Relaxed structures: amorphous Sn9Ge5Se86

A learned potential made each cell by melting and quenching, and DFT then relaxed it at 0 K.

A cell of the glass, with its volume free (5 Ge, 86 Se and 9 Sn atoms), relaxed in r2SCAN+rVV10:
100
Lattice="14.6339 0 0 0 14.6339 0 0 0 14.6339" pbc="T T T"
Se 1.314 1.119 0.016
Se 2.494 8.333 0.094
Se 5.081 0.26 0.227
Se 12.817 11.461 0.311
Se 5.319 5.976 0.461
Se 3.26 12.021 0.582
Sn 7.821 6.595 0.717
Ge 7.267 14.122 0.832
Se 10.533 11.67 0.878
Sn 5.397 10.662 1.086
Se 1.745 10.262 1.154
Se 13.456 3.463 1.34
Sn 7.195 3.139 1.616
Ge 3.924 7.429 1.807
Se 8.431 8.789 1.82
Se 7.33 12.082 2.016
Se 12.186 8.649 2.058
Se 8.587 0.952 2.208
Se 12.14 0.076 2.282
Se 1.958 0.799 2.323
Se 8.643 5.003 2.55
Se 0.968 13.365 2.638
Se 4.88 2.924 2.769
Se 12.118 2.353 2.903
Se 0.531 6.297 3.014
Se 4.906 9.153 3.085
Se 12.043 6.695 3.366
Se 2.823 6.1 3.464
Se 13.625 13.81 3.844
Se 12.397 10.112 3.915
Se 5.481 14.498 4.44
Sn 14.109 7.949 4.694
Se 1.284 9.856 4.867
Sn 7.897 0.62 5.031
Se 5.239 3.082 5.085
Se 10.279 9.898 5.084
Se 8.585 3.148 5.216
Se 9.67 13.464 5.304
Se 14.279 3.684 5.606
Se 10.765 2.555 5.848
Se 5.597 12.58 5.793
Se 1.764 0.763 5.886
Se 5.002 5.274 6.021
Se 10.27 7.801 6.146
Se 2.76 8.807 6.34
Se 12.632 5.159 6.452
Se 1.778 13.155 6.558
Se 7.019 6.21 6.668
Se 13.035 0.639 7.007
Se 13.884 7.078 7.111
Se 8.134 10.73 7.217
Se 7.283 1.488 7.603
Se 12.403 11.33 7.617
Se 2.72 1.958 7.712
Sn 10.062 12.543 7.811
Sn 0.783 3.645 7.894
Se 4.965 13.404 7.9
Sn 14.214 13.165 7.957
Se 2.799 10.347 8.122
Se 2.017 5.887 8.175
Sn 9.754 2.306 8.355
Se 10.564 8.384 8.392
Se 9.758 4.943 8.636
Se 11.468 0.194 8.714
Se 7.503 5.421 8.868
Se 8.392 9.178 8.905
Se 6.963 14.138 8.95
Se 0.773 10.23 9.289
Se 3.764 4.991 9.5
Se 13.637 3.358 9.74
Se 2.533 14.437 10.204
Se 0.232 14.195 10.283
Se 9.42 12.59 10.388
Se 9.064 1.73 10.857
Se 5.619 1.693 11.176
Se 13.881 6.318 11.17
Se 10.769 10.879 11.254
Se 12.901 11.832 11.302
Se 0.626 2.78 11.357
Se 1.549 9.338 11.384
Se 3.205 5.835 11.627
Se 11.25 1.49 11.76
Se 5.215 12.495 11.752
Ge 1.004 5.012 12.097
Se 2.966 12.942 12.065
Se 14.327 8.35 12.314
Se 5.503 3.556 12.657
Ge 6.036 14.532 12.688
Se 7.847 10.431 12.903
Se 9.158 6.555 13.12
Se 13.015 13.088 13.298
Se 8.316 14.192 13.34
Se 10.904 8.059 13.62
Se 5.949 9.276 13.61
Se 7.606 3.494 13.687
Se 10.801 2.195 13.963
Se 2.574 2.975 14.175
Se 11.81 4.246 14.471
Se 1.281 5.014 14.472
Ge 9.465 9.749 14.548

A cell of the glass, with its volume free (5 Ge, 86 Se and 9 Sn atoms), relaxed in r2SCAN+rVV10:
100
Lattice="14.5604 0 0 0 14.5604 0 0 0 14.5604" pbc="T T T"
Se 11.69 2.467 0.178
Se 9.896 3.937 0.391
Se 7.241 5.935 0.361
Se 5.896 9.411 0.525
Se 2.897 13.684 0.649
Se 9.09 14.381 0.576
Se 7.933 8.21 0.679
Se 5.093 13.353 1.187
Se 13.644 13.665 1.253
Se 6.528 2.708 1.406
Se 4.124 2.973 1.38
Se 3.791 6.003 1.919
Se 9.344 10.802 1.93
Se 14.076 4.983 2.123
Se 1.008 8.327 2.528
Se 3.354 8.181 2.637
Se 10.176 14.134 2.621
Se 0.54 3.013 2.786
Se 10.555 6.685 2.8
Se 12.843 9.989 2.844
Se 6.972 4.313 2.968
Ge 13.918 12.128 3.056
Se 7.85 12.045 3.25
Se 6.079 10.446 3.366
Se 5.248 14.459 3.446
Sn 9.341 8.818 3.596
Se 3.108 0.606 3.726
Se 1.611 11.654 3.701
Se 0.021 6.622 3.802
Se 8.853 1.227 3.884
Se 13.366 2.01 4.075
Se 6.941 8.579 4.54
Se 10.271 5.345 4.721
Se 12.634 12.937 4.903
Se 1.945 13.535 5.033
Se 6.766 3.047 5.09
Ge 12.315 10.557 5.105
Se 12.324 5.042 5.819
Se 10.29 9.662 5.847
Se 9.237 0.254 5.943
Se 3.569 5.391 5.852
Se 14.452 1.553 6.119
Se 2.71 3.254 6.2
Se 4.044 10.62 6.182
Se 2.905 8.538 6.293
Se 7.414 4.904 6.367
Se 5.742 13.245 6.513
Se 10.553 2.071 6.808
Se 14.307 7.844 6.845
Se 13.817 10.124 6.907
Se 7.588 11.711 6.898
Se 0.507 3.587 7.12
Ge 5.309 5.088 7.482
Se 12.469 6.55 7.623
Se 0.857 12.637 8.251
Se 6.744 10.165 8.419
Sn 3.228 11.652 8.383
Se 4.879 3.015 8.593
Sn 3.311 7.857 8.726
Se 4.945 13.564 8.705
Se 1.262 0.346 8.907
Se 5.644 6.881 9.017
Se 10.276 1.685 9.091
Se 9.569 12.595 9.053
Se 13.557 0.685 9.337
Se 1.508 6.156 9.304
Se 10.139 4.862 9.439
Se 7.992 1.304 9.611
Se 9.124 6.95 9.738
Se 6.784 3.272 10.031
Se 3.189 9.894 10.272
Se 11.945 8.907 10.425
Sn 7.631 11.555 10.41
Se 14.196 9.565 10.593
Se 11.092 12.919 10.853
Se 11.77 4.896 11.172
Se 0.705 3.221 11.625
Sn 2.118 5.347 11.639
Se 13.506 0.677 11.717
Se 7.961 6.321 11.726
Ge 10.995 10.712 11.666
Se 4.094 13.332 11.724
Se 4.307 1.115 11.855
Se 4.499 4.6 12.23
Se 8.777 10.09 12.192
Se 0.373 13.423 12.172
Se 6.182 12.477 12.378
Sn 10.072 5.617 12.982
Se 5.044 8.657 13.008
Sn 14.472 8.831 13.04
Se 10.782 0.597 13.646
Se 1.701 6.936 13.566
Se 12.138 10.712 13.805
Se 0.851 2.769 13.924
Ge 14.035 12.194 13.989
Sn 3.1 1.47 14.105
Sn 4.729 6.365 14.092
Se 13.079 6.999 14.171
Se 10.84 7.787 14.197
Se 1.245 10.655 14.322

A cell of the glass, with its volume free (5 Ge, 86 Se and 9 Sn atoms), relaxed in r2SCAN+rVV10:
100
Lattice="14.7143 0 0 0 14.7143 0 0 0 14.7143" pbc="T T T"
Se 11.707 2.318 0.036
Se 0.886 2.507 0.073
Sn 6.78 8.645 0.053
Se 1.137 9.444 0.055
Se 10.019 3.874 0.313
Se 5.849 3.567 0.389
Sn 1.061 0.017 0.616
Se 6.597 11.024 1.11
Se 9.544 13.844 1.584
Se 2.959 11.897 1.945
Se 13.752 14.056 2.015
Se 3.178 14.22 1.97
Se 7.249 14.265 2.099
Se 3.514 5.706 2.258
Se 7.175 7.175 2.262
Se 8.895 3.587 2.38
Se 9.472 10.489 2.851
Se 3.917 7.887 3.105
Se 5.545 2.318 3.244
Se 10.425 5.245 3.207
Se 5.776 10.619 3.33
Se 10.574 0.095 3.423
Se 13.273 2.798 3.403
Se 0.567 5.836 3.358
Ge 7.627 9.11 3.484
Se 11.202 9.076 3.539
Se 14.702 10.106 3.484
Se 14.54 0.811 3.67
Ge 4.367 4.244 3.993
Se 13.128 6.666 4
Se 1.796 11.512 3.996
Sn 1.509 8.118 4.071
Se 11.356 13.071 4.802
Se 2.508 3.104 4.957
Sn 9.324 5.926 5.408
Se 5.406 1.475 5.544
Se 12.284 2.84 5.528
Se 5.535 5.58 5.634
Se 7.365 0.23 5.717
Se 7.962 8.27 5.748
Se 11.946 9.715 5.712
Se 7.452 4.216 5.92
Se 9.238 1.571 6.198
Se 4.576 10.608 6.376
Se 2.284 4.885 6.496
Sn 13.167 6.208 6.526
Se 9.779 12.794 6.528
Se 1.852 8.189 6.659
Sn 9.638 10.189 6.715
Se 6.729 11.568 6.717
Se 3.528 12.713 6.701
Se 14.629 13.141 6.717
Se 14.067 3.796 6.774
Se 0.117 0.641 7.459
Se 10.793 6.175 7.491
Se 14.4 8.273 7.551
Se 1.625 12.156 7.977
Se 3.69 4.192 8.22
Se 9.561 1.217 8.564
Se 11.487 2.527 8.629
Se 6.774 12.422 8.896
Ge 13.115 0.81 9.148
Se 9.825 9.649 9.2
Se 3.039 0.756 9.404
Se 11.927 13.5 9.439
Se 2.213 2.941 9.583
Se 5.901 8.283 9.573
Se 6.695 3.921 9.735
Se 1.471 6.324 9.825
Se 6.671 1.577 9.882
Sn 7.465 10.195 10.016
Se 13.828 12.44 10.351
Se 12.874 8.84 10.691
Se 4.751 0.817 11.015
Se 11.612 4.872 11.041
Se 2.026 10.092 10.964
Se 14.077 1.488 11.236
Se 3.349 6.236 11.226
Sn 0.51 8.101 11.372
Sn 4.211 8.766 11.52
Se 9.743 3.613 11.697
Se 7.666 4.715 11.719
Se 9.537 7.909 12.027
Ge 14.028 14.005 12.128
Se 5.03 11.205 12.246
Se 7.326 10.765 12.548
Ge 11.826 8.032 12.635
Se 12.526 5.759 13.003
Se 10.802 0.835 13.07
Se 2.696 2.323 13.219
Se 1.328 13.34 13.183
Se 12.07 13.67 13.525
Se 4.073 4.127 13.591
Se 4.713 7.575 13.815
Se 0.599 7.388 13.869
Se 7.128 1.949 13.976
Se 13.866 10.683 14.163
Se 8.967 7.375 14.276
Se 12.057 9.323 14.674
Se 6.388 14.562 14.669

A cell of the glass, with its volume free (5 Ge, 86 Se and 9 Sn atoms), relaxed in r2SCAN+rVV10:
100
Lattice="14.6981 0 0 0 14.6981 0 0 0 14.6981" pbc="T T T"
Se 1.492 1.188 0.304
Se 7.785 7.791 0.314
Se 5.696 1.045 0.394
Se 10.44 11.656 1.074
Se 3.603 12.458 1.247
Se 14.147 11.931 1.496
Sn 3.542 0.277 1.561
Se 10.839 13.908 1.612
Se 5.571 9.371 1.785
Ge 13.057 5.946 1.928
Se 4.378 7.398 2.003
Se 0.081 1.01 2.184
Se 6.825 13.013 2.239
Se 14.578 7.692 2.375
Se 10.819 6.522 2.586
Se 5.342 3.983 2.855
Se 7.55 0.414 3.016
Se 13.083 4.068 3.413
Se 7.342 9.207 3.385
Se 0.455 2.962 3.471
Se 1.768 10.51 3.833
Se 3.383 0.651 4.075
Sn 5.661 1.811 4.17
Se 8.891 2.882 4.182
Se 11.998 10.812 4.313
Sn 6.857 11.527 4.348
Se 3.689 4.693 4.356
Se 11.447 7.041 4.808
Se 12.847 0.737 4.873
Se 0.541 12.16 5.003
Se 10.582 9.191 5.175
Se 3.5 9.904 5.294
Se 8.62 4.869 5.377
Se 11.021 13.993 5.359
Se 4.705 11.889 5.674
Se 4.857 6.152 5.783
Sn 9.21 1.013 6.01
Se 8.623 12.106 6.108
Se 13.534 11.1 6.17
Se 1.337 8.013 6.489
Ge 6.529 4.595 6.559
Se 1.344 5.69 6.65
Se 5.8 2.349 6.7
Se 7.382 14.025 6.755
Se 6.707 8.747 7.131
Sn 13.177 1.748 7.215
Se 11.444 3.626 7.319
Se 1.784 0.32 7.448
Se 0.877 2.519 7.673
Se 13.999 5.337 7.707
Se 8.284 7.171 7.857
Se 9.683 2.274 8.184
Se 7.06 5.373 8.753
Se 2.073 8.355 8.756
Se 3.628 10.097 8.783
Se 0.655 11.481 8.83
Se 10.475 10.459 8.906
Se 12.574 0.039 9.022
Se 12.473 9.202 9.161
Se 5.835 9.429 9.249
Sn 0.291 13.987 9.251
Se 5.708 12.762 9.411
Se 5.269 0.335 9.597
Se 3.317 5.565 9.917
Se 7.502 1.242 10.04
Se 14.38 5.719 10.1
Se 9.098 9.46 10.48
Se 13.924 10.474 10.459
Se 3.36 3.28 10.624
Se 12.126 5.842 10.648
Se 11.514 3.529 10.723
Se 8.748 14.282 11.056
Se 4.705 11.997 11.427
Se 1.156 14.609 11.599
Se 8.773 6.273 11.699
Se 3.052 7.016 11.73
Se 1.383 12.321 12.164
Se 5.232 7.568 12.367
Se 9.453 10.832 12.426
Se 7.024 3.493 12.509
Ge 4.584 3.24 12.647
Se 10.555 3.198 12.81
Se 12.438 13.136 12.84
Se 4.479 0.883 13.06
Se 6.172 12.56 13.118
Se 8.749 14.606 13.421
Se 0.311 6.059 13.512
Se 7.401 10.589 13.503
Se 12.631 9.34 13.551
Se 9.169 6.209 13.879
Ge 11.048 14.648 14.044
Se 2.239 9.573 14.107
Se 12.07 2.093 14.249
Se 12.861 5.458 14.287
Se 3.633 4.465 14.37
Sn 5.539 6.302 14.615
Sn 0.082 8.37 14.602
Ge 12.484 11.481 14.556
Se 7.41 4.203 14.666
Sn 1.49 11.987 14.682

A cell of the glass, with its volume free (5 Ge, 86 Se and 9 Sn atoms), relaxed in r2SCAN+rVV10:
100
Lattice="14.7093 0 0 0 14.7093 0 0 0 14.7093" pbc="T T T"
Se 14.081 10.95 -0.001
Se 10.693 1.483 0.179
Se 3.381 1.624 0.546
Se 2.008 8.357 0.456
Se 6.982 9.882 0.478
Se 14.294 3.31 0.594
Se 10.536 8.786 0.607
Se 5.157 12.781 0.643
Se 7.134 5.676 0.702
Ge 11.407 6.57 0.846
Se 13.71 7.138 0.81
Se 3.462 6.657 1.002
Se 5.43 4.02 1.054
Ge 5.341 0.366 1.182
Se 0.701 13.965 1.493
Se 9.047 13.379 1.559
Se 12.116 0.894 1.964
Se 1.899 1.193 2.283
Se 10.975 12.285 2.343
Se 10.899 5.185 2.703
Se 13.727 8.612 2.655
Sn 6.324 8.863 2.754
Sn 8.397 5.714 2.909
Se 3.318 10.792 2.966
Se 4.45 7.127 3.126
Se 0.857 12.713 3.442
Se 5.682 0.634 3.509
Sn 5.34 3.179 3.505
Se 2.912 4.028 3.768
Se 11.05 1.529 3.94
Se 8.462 8.063 3.895
Se 5.415 10.972 3.98
Se 0.436 7.435 4.13
Se 10.127 11.178 4.192
Se 9.246 0.043 4.415
Se 7.325 4.237 4.689
Se 13.542 13.019 4.738
Sn 2.112 9.293 4.752
Se 13.507 10.753 5.329
Se 10.104 13.043 5.746
Se 2.645 14.484 5.771
Ge 2.444 3.249 5.955
Se 3.904 7.989 6.024
Se 0.961 1.379 6.124
Se 11.757 4.319 6.381
Se 0.795 10.55 6.6
Se 4.63 2.605 6.729
Se 9.606 9.156 7.044
Se 1.348 5.022 7.09
Se 7.347 9.813 7.134
Se 12.085 6.465 7.317
Se 4.051 0.415 7.513
Se 10.535 1.08 7.917
Se 8.126 3.628 7.853
Se 3.865 9.265 8.02
Ge 10.467 3.422 8.169
Se 12.312 11.684 8.223
Se 5.482 5.872 8.358
Se 12.724 0.364 8.476
Se 11.013 9.83 8.826
Sn 6.566 8.173 9.003
Se 7.073 12.391 9.157
Se 1.642 4.165 9.291
Se 12.983 5.714 9.32
Se 2.362 8.257 9.528
Se 8.865 7.19 9.665
Se 3.669 12.683 9.715
Sn 3.428 5.922 9.855
Se 12.198 13.382 9.955
Se 11.052 4.633 10.162
Se 5.685 14.002 10.184
Sn 7.402 3.841 10.293
Se 5.074 2.785 10.607
Se 0.226 10.985 10.606
Se 2.011 14.015 10.65
Se 14.089 8.819 10.662
Se 7.689 10.928 10.881
Se 5.854 9.496 11.135
Se 8.513 0.273 11.183
Se 12.863 2.543 11.454
Se 7.833 6.085 11.47
Se 8.992 2.483 11.828
Se 11.358 10.961 12.142
Se 1.683 2.588 12.325
Se 14.547 1.153 12.36
Se 3.923 6.021 12.357
Se 12.347 8.952 12.386
Se 4.93 3.825 12.691
Sn 1.276 11.163 12.943
Se 5.334 13.219 12.991
Se 2.076 13.598 12.996
Ge 7.515 14.16 13.241
Se 10.994 5.566 13.467
Se 3.262 9.655 13.58
Sn 12.182 3.3 13.828
Se 0.924 4.409 13.752
Se 12.625 12.435 13.762
Se 8.964 12.459 14.048
Se 8.469 8.359 14.237
Se 7.134 1.34 14.632

A cell of the glass, with its volume free (5 Ge, 86 Se and 9 Sn atoms), relaxed in r2SCAN+rVV10:
100
Lattice="14.6007 0 0 0 14.6007 0 0 0 14.6007" pbc="T T T"
Se 1.647 4.608 0.064
Se 7.224 10.312 0.073
Se 12.734 10.434 0.48
Sn 1.174 0.521 0.562
Sn 2.143 11.43 0.599
Se 13.282 6.738 0.726
Se 5.084 4.13 0.89
Se 10.31 5.169 1.231
Se 3.685 9.393 1.174
Se 12.302 14.002 1.231
Sn 7.316 2.914 1.29
Se 11.503 1.557 1.37
Se 14 8.807 1.617
Se 3.6 2.543 1.828
Se 6.804 0.482 1.874
Se 9.249 8.473 1.86
Se 9.336 12.571 2.053
Sn 10.812 10.464 2.211
Se 0.706 11.869 2.683
Se 10.827 6.899 2.75
Se 8.942 4.09 2.876
Se 1.039 1.054 3.084
Se 3.442 9.331 3.503
Se 13.144 4.736 3.578
Se 4.261 13.063 3.567
Ge 1.928 13.565 3.832
Se 3.376 6.038 4.018
Se 8.1 11.923 3.958
Se 5.687 9.871 4.146
Ge 6.8 0.988 4.207
Sn 3.888 3.54 4.169
Se 7.546 6.516 4.311
Se 11.787 10.478 4.618
Se 6.389 3.279 4.671
Se 11.999 12.8 4.849
Se 9.072 1.174 4.942
Se 14.208 6.323 4.906
Se 12.09 3.501 5.299
Se 5.274 14.159 5.395
Sn 9.556 13.341 5.52
Se 6.455 8.262 5.615
Se 12.275 7.322 5.868
Se 2.634 2.468 6.114
Se 1.184 9.588 6.093
Se 1.193 13.166 6.077
Se 8.566 5.641 6.23
Ge 10.944 5.365 6.278
Se 14.214 0.258 6.524
Sn 3.513 6.458 6.553
Se 3.151 8.927 7.237
Se 13.921 9.578 7.507
Se 5.554 5.341 7.613
Se 5.849 11.076 7.589
Se 1.678 5.096 7.774
Sn 4.336 3.095 7.975
Se 8.987 13.193 8.022
Se 6.068 1.175 8.129
Se 8.127 11.023 8.154
Se 13.5 11.798 8.221
Se 7.949 2.576 8.256
Se 0.315 1.538 8.361
Se 10.65 4.487 8.522
Se 3.327 13.674 8.899
Se 13.371 5.742 9.128
Se 0.854 6.824 9.214
Se 11.239 9.005 9.273
Se 4.559 11.678 9.455
Se 7.796 7.279 9.77
Sn 10.273 6.658 9.927
Se 12.034 14.59 9.862
Se 3.075 3.362 10.2
Se 14.398 0.33 10.299
Se 8.117 2.865 10.593
Ge 13.415 11.359 10.558
Se 13.793 4.116 10.822
Se 3.522 8.31 10.955
Se 12.76 9.141 11.107
Se 3.01 14.451 11.081
Se 8.788 0.733 11.241
Se 8.383 9.086 11.254
Se 11.693 12.841 11.376
Se 4.279 1.801 11.468
Se 1.009 11.685 11.475
Se 7.345 12.256 11.613
Se 11.728 3.988 11.941
Se 5.378 5.444 12.013
Se 11.082 6.199 12.337
Se 3.29 6.415 12.337
Se 6.857 14.402 12.314
Se 4.639 9.723 12.482
Ge 6.742 8.701 12.947
Se 1.03 10.131 13.24
Se 8.792 11.4 13.273
Se 0.211 6.137 13.631
Se 6.725 6.448 13.711
Se 8.868 3.164 13.817
Se 0.555 2.624 13.851
Se 10.161 1.223 13.967
Se 13.849 13.895 14.012
Se 3.248 13.676 14.586
